Relaxed structures: P63/mmc NiAs(10-10) on C2/m As2Te3(001)

8 cells of NiAs(10-10) on 5 of As2Te3(001), with [1-213] along [1-50]; the film is strained by +1.9% and +0.6% in the plane and −1.1% along its normal. The learned potential PET-MAD placed the film on the substrate, for up to three pairs of terminations. DFT then relaxed up to 6 Å on each side of the interface, with the rest of the substrate held and the rest of the film rigid, and the same atoms of each slab alone.

The interface (124 As, 64 Ni and 90 Te atoms), relaxed in r2SCAN+rVV10:
278
Lattice="-10.0541 -7.3267 0 10.0541 -7.3267 0 0 0 56" pbc="T T F"
As -6.018 -7.676 7.516
As -1.996 -7.676 7.516
As 2.025 -7.676 7.516
As 6.047 -7.676 7.516
As 0.014 -0.349 7.516
Te 0.003 -12.551 8.363
Te -6.029 -5.224 8.363
Te -2.008 -5.224 8.363
Te 2.014 -5.224 8.363
Te 6.036 -5.224 8.363
Te -8.029 -8.746 8.953
Te -4.008 -8.746 8.953
Te 0.014 -8.746 8.953
Te 4.036 -8.746 8.953
Te 8.057 -8.746 8.953
As -8.047 -6.027 10.332
As -4.025 -6.027 10.332
As -0.003 -6.027 10.332
As 4.018 -6.027 10.332
As 8.04 -6.027 10.332
Te -2.01 -10.848 11.429
Te 2.012 -10.848 11.429
Te -4.021 -3.521 11.429
Te 0.001 -3.521 11.429
Te 4.022 -3.521 11.429
Te -0.002 -14.357 12.085
Te -6.034 -7.03 12.085
Te -2.012 -7.03 12.085
Te 2.009 -7.03 12.085
Te 6.031 -7.03 12.085
As 0 -11.829 13.181
As -6.032 -4.503 13.181
As -2.011 -4.503 13.181
As 2.011 -4.503 13.181
As 6.032 -4.503 13.181
Te -4.022 -9.211 14.64
Te 0 -9.211 14.64
Te 4.022 -9.211 14.64
Te -2.011 -1.884 14.64
Te 2.011 -1.884 14.64
Te -2.011 -12.734 15.112
Te 2.011 -12.734 15.112
Te -4.022 -5.407 15.112
Te 0 -5.407 15.112
Te 4.022 -5.407 15.112
As -2.011 -10.3 16.138
As 2.011 -10.3 16.138
As -4.022 -2.974 16.138
As 0 -2.974 16.138
As 4.022 -2.974 16.138
As 0 -14.109 17.392
As -6.032 -6.782 17.392
As -2.011 -6.782 17.392
As 2.011 -6.782 17.392
As 6.032 -6.782 17.392
Te -4.022 -11.675 18.419
Te 0 -11.675 18.419
Te 4.022 -11.675 18.419
Te -2.011 -4.349 18.419
Te 2.011 -4.349 18.419
Te -8.043 -7.872 18.89
Te -4.022 -7.872 18.89
Te 0 -7.872 18.89
Te 4.022 -7.872 18.89
Te 8.043 -7.872 18.89
As -2.011 -12.58 20.35
As 2.011 -12.58 20.35
As -4.022 -5.253 20.35
As 0 -5.253 20.35
As 4.022 -5.253 20.35
Te -6.032 -10.048 21.435
Te -2.011 -10.048 21.435
Te 2.011 -10.048 21.435
Te 6.032 -10.048 21.435
Te 0 -2.721 21.435
Te 0 -13.552 22.085
Te -6.032 -6.225 22.085
Te -2.011 -6.225 22.085
Te 2.011 -6.225 22.085
Te 6.032 -6.225 22.085
As -4.022 -11.02 23.17
As 0 -11.02 23.17
As 4.022 -11.02 23.17
As -2.011 -3.693 23.17
As 2.011 -3.693 23.17
Te -8.043 -8.401 24.63
Te -4.022 -8.401 24.63
Te 0 -8.401 24.63
Te 4.022 -8.401 24.63
Te 8.043 -8.401 24.63
Te -2.011 -11.924 25.102
Te 2.011 -11.924 25.102
Te -4.022 -4.597 25.102
Te 0 -4.597 25.102
Te 4.022 -4.597 25.102
As -6.033 -9.491 26.128
As -2.011 -9.491 26.128
As 2.011 -9.491 26.128
As 6.032 -9.491 26.128
As 0 -2.164 26.128
As 0 -13.299 27.382
As -6.032 -5.972 27.382
As -2.011 -5.972 27.382
As 2.011 -5.972 27.382
As 6.032 -5.972 27.382
Te -4.022 -10.866 28.408
Te 0 -10.866 28.408
Te 4.022 -10.866 28.408
Te -2.011 -3.539 28.408
Te 2.011 -3.539 28.408
Te -8.043 -7.062 28.88
Te -4.022 -7.062 28.88
Te 0 -7.062 28.88
Te 4.022 -7.062 28.88
Te 8.043 -7.062 28.88
As -2.011 -11.77 30.34
As 2.011 -11.77 30.34
As -4.022 -4.444 30.34
As 0 -4.443 30.34
As 4.022 -4.444 30.34
Te 6.058 -9.28 31.422
Te -2.015 -9.234 31.367
Te 1.987 -9.236 31.36
Te -6.025 -9.295 31.649
Te 0.035 -1.992 31.647
Te -2.019 -5.501 32.006
Te 2.002 -5.504 32.044
Te 6.065 -5.401 32.036
Te -0.015 -12.708 32.096
Te -6.047 -5.451 32.067
As -0.004 -10.15 33.015
As 4.058 -10.304 33.102
As -4.071 -10.198 33.27
As -2.022 -3.056 33.303
As 1.963 -3.004 33.441
Te 4.168 -7.294 34.19
Te -0.227 -7.401 34.498
Te 7.821 -7.74 34.742
Te -3.825 -7.563 34.718
Te -8.166 -7.775 34.822
Te 2.043 -11.436 35.055
Te -4.216 -3.99 35.073
Te -0.104 -4.006 35.224
Te 4.216 -3.886 35.264
Te -1.557 -11.282 35.467
As 2.118 -8.145 35.515
As 5.643 -8.793 35.966
As -0.158 -1.553 36.287
As -5.592 -8.788 36.363
As -0.6 -9.051 36.579
As -2.96 -6.936 37.512
As -3.098 -10.689 37.619
As 2.215 -10.734 37.619
As -7.958 -6.88 37.624
As 7.264 -6.862 37.641
As -2.738 -3.384 37.618
As 2.11 -3.37 37.614
As 2.131 -6.985 37.675
Ni -4.256 -8.764 38.428
Ni 5.95 -8.787 38.356
Ni 0.828 -8.871 38.482
Ni -1.785 -8.812 38.527
Ni 0.853 -1.487 38.509
Ni -6.726 -8.793 38.556
Ni 3.367 -8.804 38.644
Ni -1.679 -5.222 38.641
Ni 0.863 -5.167 38.647
Ni -1.633 -1.459 38.613
Ni -1.676 -12.382 38.692
Ni 0.888 -12.443 38.7
Ni -6.679 -5.179 38.708
Ni 5.913 -5.196 38.678
Ni -4.128 -5.108 38.659
Ni 3.354 -5.149 38.665
As 4.681 -10.611 39.417
As -0.392 -14.263 39.482
As -5.477 -10.642 39.485
As -0.409 -10.625 39.528
As -5.401 -6.962 39.497
As -0.433 -7.018 39.488
As 4.664 -7.012 39.457
As -0.387 -3.333 39.472
As -7.986 -8.82 40.587
As -2.967 -8.818 40.578
As 2.045 -8.83 40.597
As 7.069 -8.822 40.559
As -2.896 -5.182 40.648
As 2.102 -5.154 40.643
As -2.921 -12.492 40.675
As 2.126 -12.497 40.682
Ni -4.195 -10.661 41.601
Ni 0.843 -10.672 41.621
Ni -1.683 -10.63 41.59
Ni 3.346 -10.627 41.572
Ni -9.217 -6.986 41.626
Ni -6.697 -7.01 41.631
Ni -4.182 -6.988 41.592
Ni -1.665 -7.018 41.632
Ni 0.838 -6.986 41.576
Ni 3.349 -6.996 41.558
Ni 5.856 -7.002 41.624
Ni 8.381 -7.001 41.594
Ni -4.191 -3.331 41.556
Ni -1.672 -3.32 41.602
Ni 0.828 -3.333 41.614
Ni 3.351 -3.315 41.596
As -0.422 -12.491 42.591
As -5.449 -8.828 42.591
As -0.422 -8.828 42.591
As 4.605 -8.828 42.591
As -5.449 -5.164 42.591
As -0.423 -5.164 42.591
As 4.605 -5.164 42.591
As -0.422 -1.501 42.591
As -2.936 -10.659 43.654
As 2.091 -10.659 43.654
As -7.963 -6.996 43.654
As -2.936 -6.996 43.654
As 2.091 -6.996 43.654
As 7.118 -6.996 43.654
As -2.936 -3.333 43.654
As 2.091 -3.333 43.654
Ni -1.687 -12.488 44.649
Ni 0.841 -12.493 44.65
Ni -6.714 -8.825 44.649
Ni -4.186 -8.829 44.65
Ni -1.687 -8.825 44.649
Ni 0.841 -8.829 44.65
Ni 3.34 -8.825 44.649
Ni 5.868 -8.829 44.65
Ni -6.714 -5.161 44.649
Ni -4.186 -5.166 44.65
Ni -1.687 -5.161 44.649
Ni 0.841 -5.166 44.65
Ni 3.34 -5.161 44.649
Ni 5.868 -5.166 44.65
Ni -1.687 -1.498 44.649
Ni 0.841 -1.502 44.65
As -0.423 -14.323 45.581
As -5.45 -10.659 45.581
As -0.423 -10.659 45.581
As 4.604 -10.659 45.581
As -5.45 -6.996 45.581
As -0.423 -6.996 45.581
As 4.604 -6.996 45.581
As -0.423 -3.333 45.581
As -2.937 -12.492 46.82
As 2.09 -12.492 46.82
As -7.964 -8.829 46.82
As -2.937 -8.829 46.82
As 2.09 -8.829 46.82
As 7.117 -8.829 46.82
As -2.937 -5.165 46.82
As 2.09 -5.165 46.82
Ni -4.236 -10.659 47.564
Ni -1.639 -10.661 47.566
Ni 0.791 -10.659 47.564
Ni 3.388 -10.661 47.566
Ni -9.263 -6.995 47.564
Ni -6.666 -6.998 47.566
Ni -4.236 -6.995 47.564
Ni -1.639 -6.998 47.566
Ni 0.791 -6.995 47.564
Ni 3.388 -6.998 47.566
Ni 5.818 -6.995 47.564
Ni 8.415 -6.998 47.566
Ni -4.236 -3.332 47.564
Ni -1.639 -3.334 47.566
Ni 0.791 -3.332 47.564
Ni 3.388 -3.334 47.566
As -0.424 -12.491 48.589
As -5.451 -8.828 48.589
As -0.424 -8.828 48.589
As 4.603 -8.828 48.589
As -5.451 -5.165 48.589
As -0.424 -5.165 48.589
As 4.603 -5.165 48.589
As -0.424 -1.501 48.589

The strained slab of P63/mmc NiAs(10-10) alone (64 As and 64 Ni atoms), relaxed in r2SCAN+rVV10:
128
Lattice="-10.0541 -7.3267 0 10.0541 -7.3267 0 0 0 24" pbc="T T F"
As -2.963 -10.824 6.521
As 2.064 -10.822 6.521
As -7.988 -7.16 6.521
As -2.957 -7.16 6.521
As 2.068 -7.16 6.522
As 7.091 -7.16 6.521
As -2.961 -3.496 6.521
As 2.066 -3.498 6.521
Ni -1.739 -12.655 7.548
Ni 0.845 -12.656 7.546
Ni -6.767 -8.992 7.547
Ni -4.184 -8.99 7.547
Ni -1.74 -8.995 7.547
Ni 0.844 -8.99 7.548
Ni 3.287 -8.992 7.548
Ni 5.872 -8.994 7.547
Ni -6.767 -5.327 7.547
Ni -4.184 -5.332 7.547
Ni -1.741 -5.326 7.547
Ni 0.843 -5.331 7.547
Ni 3.287 -5.328 7.549
Ni 5.871 -5.329 7.547
Ni -1.739 -1.661 7.547
Ni 0.844 -1.667 7.546
As -0.446 -10.824 8.292
As 4.58 -10.824 8.292
As -5.478 -7.16 8.292
As -0.452 -7.16 8.291
As 4.58 -7.161 8.291
As 9.609 -7.16 8.292
As -0.449 -3.496 8.291
As 4.58 -3.496 8.292
As 2.066 -12.654 9.539
As -2.962 -8.991 9.539
As 2.066 -8.991 9.539
As 7.093 -8.991 9.539
As -2.963 -5.328 9.539
As 2.064 -5.328 9.539
As 7.093 -5.328 9.539
As 2.065 -1.665 9.539
Ni -4.226 -10.823 10.484
Ni -1.698 -10.822 10.485
Ni 0.801 -10.823 10.484
Ni 3.329 -10.822 10.484
Ni -9.253 -7.16 10.484
Ni -6.725 -7.159 10.484
Ni -4.226 -7.159 10.484
Ni -1.698 -7.159 10.485
Ni 0.801 -7.16 10.485
Ni 3.329 -7.158 10.485
Ni 5.828 -7.16 10.484
Ni 8.356 -7.159 10.485
Ni -4.226 -3.496 10.484
Ni -1.698 -3.496 10.485
Ni 0.801 -3.496 10.484
Ni 3.329 -3.496 10.484
As -0.449 -12.654 11.465
As -5.476 -8.991 11.465
As -0.449 -8.991 11.465
As 4.579 -8.991 11.465
As -5.476 -5.327 11.465
As -0.449 -5.327 11.465
As 4.578 -5.327 11.465
As -0.449 -1.664 11.465
As -2.962 -10.822 12.528
As 2.065 -10.822 12.528
As -7.989 -7.159 12.528
As -2.962 -7.159 12.528
As 2.065 -7.159 12.528
As 7.092 -7.159 12.528
As -2.962 -3.496 12.528
As 2.065 -3.496 12.528
Ni -1.713 -12.651 13.523
Ni 0.815 -12.656 13.524
Ni -6.74 -8.988 13.523
Ni -4.212 -8.992 13.524
Ni -1.713 -8.988 13.523
Ni 0.815 -8.992 13.524
Ni 3.314 -8.988 13.523
Ni 5.842 -8.992 13.524
Ni -6.74 -5.324 13.523
Ni -4.212 -5.329 13.524
Ni -1.713 -5.324 13.523
Ni 0.815 -5.329 13.524
Ni 3.314 -5.324 13.523
Ni 5.842 -5.329 13.524
Ni -1.713 -1.661 13.523
Ni 0.815 -1.666 13.524
As -0.449 -10.822 14.455
As 4.578 -10.822 14.455
As -5.476 -7.159 14.455
As -0.45 -7.159 14.455
As 4.578 -7.159 14.455
As 9.605 -7.159 14.455
As -0.449 -3.496 14.455
As 4.578 -3.496 14.455
As 2.064 -12.655 15.694
As -2.963 -8.992 15.694
As 2.064 -8.992 15.694
As 7.091 -8.992 15.694
As -2.963 -5.329 15.694
As 2.064 -5.329 15.694
As 7.091 -5.329 15.694
As 2.064 -1.665 15.694
Ni -4.262 -10.822 16.438
Ni -1.665 -10.824 16.439
Ni 0.765 -10.822 16.438
Ni 3.362 -10.824 16.439
Ni -9.289 -7.159 16.438
Ni -6.692 -7.161 16.439
Ni -4.262 -7.159 16.438
Ni -1.665 -7.161 16.439
Ni 0.765 -7.159 16.438
Ni 3.362 -7.161 16.439
Ni 5.792 -7.159 16.438
Ni 8.389 -7.161 16.439
Ni -4.262 -3.495 16.438
Ni -1.665 -3.498 16.439
Ni 0.765 -3.495 16.438
Ni 3.362 -3.497 16.439
As -0.45 -12.655 17.463
As -5.477 -8.991 17.463
As -0.45 -8.991 17.463
As 4.577 -8.991 17.463
As -5.477 -5.328 17.463
As -0.45 -5.328 17.463
As 4.577 -5.328 17.463
As -0.45 -1.665 17.463
